Relaxed point defects in RhIn3O6 (Ia-3)

Each is one defect in a periodic cell, named by the atoms that it adds and removes. Nearby atoms may have rearranged, and its site needn't be the most stable one. Unless it was free, the lattice is the bulk crystal's, which may come from another functional.

Cd in place of one In atom (CdIn23O48Rh8, charge -1), loosely relaxed in r2SCAN:
80
Lattice="0 0 -9.9976 0 9.9976 0 9.9976 0 0" pbc="T T T"
In 7.497 0.341 -9.993
In 2.509 9.665 -9.974
In 0.004 7.497 -9.662
In 4.993 2.485 -9.649
O 3.371 1.277 -8.907
O 6.582 3.795 -8.861
O 1.577 6.209 -8.863
O 8.879 1.585 -8.79
O 1.134 3.435 -8.803
O 6.16 6.581 -8.773
O 3.787 8.343 -8.816
O 8.417 8.773 -8.849
O 6.282 1.204 -8.445
O 3.779 3.869 -8.42
O 8.796 6.125 -8.44
O 1.206 8.839 -8.406
Cd 4.681 0.001 -7.501
In 9.661 0 -7.502
Rh 2.487 2.512 -7.512
Rh 7.524 2.52 -7.519
In 0.343 4.998 -7.502
In 5.34 4.999 -7.5
Rh 2.488 7.483 -7.494
Rh 7.522 7.478 -7.483
O 1.205 1.158 -6.596
O 8.797 3.872 -6.562
O 3.779 6.128 -6.582
O 6.281 8.795 -6.557
O 8.419 1.224 -6.155
O 3.784 1.656 -6.187
O 6.161 3.414 -6.229
O 1.134 6.562 -6.202
O 8.88 8.414 -6.215
O 1.579 3.788 -6.141
O 6.585 6.201 -6.14
O 3.372 8.72 -6.096
In 4.994 7.511 -5.355
In 0.005 2.501 -5.34
In 2.508 0.33 -5.029
In 7.502 4.658 -5.001
In 2.502 5.337 -4.998
In 7.499 9.657 -5.01
In 4.991 2.499 -4.683
In 0.007 7.498 -4.657
O 6.58 1.219 -3.862
O 8.417 6.216 -3.85
O 1.151 1.577 -3.79
O 8.855 3.416 -3.78
O 3.419 3.788 -3.847
O 3.856 6.581 -3.783
O 6.144 8.414 -3.772
O 1.576 8.786 -3.841
O 3.783 1.141 -3.422
O 6.216 3.848 -3.426
O 1.222 6.147 -3.41
O 8.778 8.85 -3.416
In 0.341 -0.001 -2.501
Rh 2.504 2.494 -2.508
Rh 7.496 2.497 -2.507
In 4.667 4.999 -2.504
In 9.664 4.999 -2.502
Rh 2.504 7.502 -2.498
Rh 7.495 7.499 -2.498
In 5.335 9.996 -2.503
O 8.777 1.145 -1.589
O 1.223 3.85 -1.596
O 6.216 6.148 -1.58
O 3.783 8.855 -1.585
O 1.579 1.211 -1.163
O 6.142 1.581 -1.234
O 3.858 3.418 -1.225
O 8.418 3.779 -1.155
O 3.42 6.21 -1.161
O 8.854 6.582 -1.224
O 1.151 8.418 -1.213
O 6.581 8.778 -1.143
In 0.009 2.497 -0.35
In 4.991 7.498 -0.322
In 2.504 4.661 -0.009
In 7.501 5.337 -0.004

Cd in place of one In atom (CdIn23O48Rh8, charge +1), relaxed in r2SCAN:
80
Lattice="0 0 -9.9976 0 9.9976 0 9.9976 0 0" pbc="T T T"
In 7.509 0.34 -9.992
In 2.506 4.67 -9.995
In 7.503 5.34 -9.994
In 2.505 9.669 -9.968
In 0.005 7.504 -9.655
In 4.999 2.502 -9.648
O 3.363 1.281 -8.861
O 8.869 1.596 -8.779
O 1.158 3.425 -8.784
O 6.593 3.799 -8.841
O 1.595 6.222 -8.833
O 6.167 6.594 -8.764
O 3.772 8.339 -8.799
O 8.411 8.778 -8.833
O 6.278 1.22 -8.429
O 3.782 3.862 -8.403
O 8.795 6.147 -8.416
O 1.21 8.839 -8.392
Cd 4.714 0.004 -7.491
In 9.661 0.004 -7.494
Rh 2.498 2.509 -7.498
Rh 7.518 2.517 -7.505
In 0.339 5.002 -7.494
In 5.344 5.002 -7.489
Rh 2.495 7.496 -7.484
Rh 7.517 7.488 -7.478
O 1.21 1.168 -6.592
O 8.797 3.859 -6.567
O 3.782 6.144 -6.581
O 6.278 8.786 -6.556
O 8.413 1.228 -6.152
O 3.774 1.667 -6.182
O 6.169 3.407 -6.218
O 1.157 6.578 -6.201
O 8.871 8.413 -6.206
O 1.597 3.782 -6.15
O 6.595 6.205 -6.14
O 3.364 8.726 -6.122
In 0.005 2.501 -5.326
In 5 7.503 -5.338
In 2.505 0.336 -5.015
In 7.504 4.665 -4.989
In 2.507 5.336 -4.989
In 7.509 9.665 -4.992
In 4.999 2.503 -4.667
In 0.008 7.501 -4.65
O 6.589 1.223 -3.841
O 1.164 1.587 -3.779
O 8.848 3.412 -3.771
O 3.412 3.786 -3.831
O 8.415 6.221 -3.835
O 3.847 6.594 -3.774
O 6.157 8.412 -3.77
O 1.598 8.783 -3.831
O 3.785 1.153 -3.41
O 6.219 3.845 -3.409
O 1.227 6.159 -3.401
O 8.788 8.847 -3.401
In 0.346 0.004 -2.492
In 5.337 0.003 -2.495
Rh 2.509 2.5 -2.496
Rh 7.501 2.502 -2.494
In 4.673 5.004 -2.495
In 9.668 5.003 -2.493
Rh 2.507 7.506 -2.49
Rh 7.5 7.504 -2.49
O 8.788 1.16 -1.585
O 1.228 3.849 -1.588
O 6.218 6.162 -1.577
O 3.785 8.851 -1.575
O 1.6 1.223 -1.153
O 6.157 1.593 -1.218
O 3.849 3.416 -1.213
O 8.417 3.785 -1.151
O 3.412 6.22 -1.156
O 8.848 6.593 -1.213
O 1.164 8.416 -1.205
O 6.589 8.783 -1.143
In 0.01 2.505 -0.338
In 4.998 7.502 -0.317

Cd in place of one In atom (CdIn23O48Rh8, atomic moments summing to 1 μB), relaxed in r2SCAN:
80
Lattice="0 0 -9.9976 0 9.9976 0 9.9976 0 0" pbc="T T T"
In 2.507 9.662 -9.98
In 5.002 2.491 -9.657
In 0.005 7.497 -9.667
O 3.365 1.276 -8.884
O 6.59 3.793 -8.859
O 1.594 6.214 -8.85
O 8.878 1.586 -8.791
O 1.154 3.424 -8.798
O 6.164 6.582 -8.776
O 3.778 8.335 -8.812
O 8.417 8.773 -8.849
O 6.28 1.208 -8.444
O 3.783 3.859 -8.417
O 8.801 6.131 -8.436
O 1.211 8.834 -8.404
Rh 2.497 2.505 -7.511
Rh 7.523 2.513 -7.519
In 0.341 4.995 -7.504
In 5.347 4.995 -7.502
Rh 2.498 7.486 -7.496
Rh 7.521 7.479 -7.489
Cd 4.707 9.995 -7.503
In 9.66 9.995 -7.504
O 1.211 1.158 -6.602
O 8.8 3.86 -6.571
O 3.784 6.132 -6.589
O 6.28 8.785 -6.563
O 8.419 1.221 -6.16
O 3.778 1.657 -6.193
O 6.166 3.406 -6.231
O 1.595 3.778 -6.155
O 1.154 6.568 -6.211
O 8.878 8.409 -6.217
O 6.592 6.198 -6.146
O 3.365 8.715 -6.123
In 5.002 7.501 -5.35
In 0.005 2.496 -5.339
In 2.506 0.328 -5.026
In 7.505 4.656 -5
In 2.51 5.331 -4.998
In 7.507 9.656 -5.006
In 4.999 2.497 -4.68
In 0.01 7.495 -4.659
O 6.586 1.216 -3.86
O 8.422 6.213 -3.852
O 1.158 1.577 -3.792
O 8.856 3.411 -3.783
O 3.419 3.781 -3.847
O 3.856 6.582 -3.786
O 6.151 8.411 -3.779
O 1.591 8.778 -3.845
O 3.787 1.141 -3.426
O 6.22 3.843 -3.424
O 1.229 6.147 -3.415
O 8.787 8.845 -3.416
Rh 2.509 2.492 -2.509
Rh 7.502 2.494 -2.508
In 4.674 4.996 -2.506
In 9.668 4.997 -2.503
Rh 2.51 7.499 -2.5
Rh 7.502 7.497 -2.502
In 0.346 9.994 -2.503
In 5.34 9.994 -2.505
O 8.787 1.146 -1.592
O 1.23 3.846 -1.596
O 6.22 6.148 -1.585
O 3.787 8.85 -1.583
O 1.592 1.213 -1.162
O 6.151 1.581 -1.232
O 3.857 3.412 -1.225
O 8.422 3.778 -1.159
O 3.421 6.21 -1.164
O 8.856 6.582 -1.225
O 1.16 8.412 -1.215
O 6.587 8.776 -1.149
In 0.01 2.498 -0.352
In 4.999 7.495 -0.329
In 7.505 0.337 -0.004
In 2.51 4.662 -0.011
In 7.506 5.334 -0.009
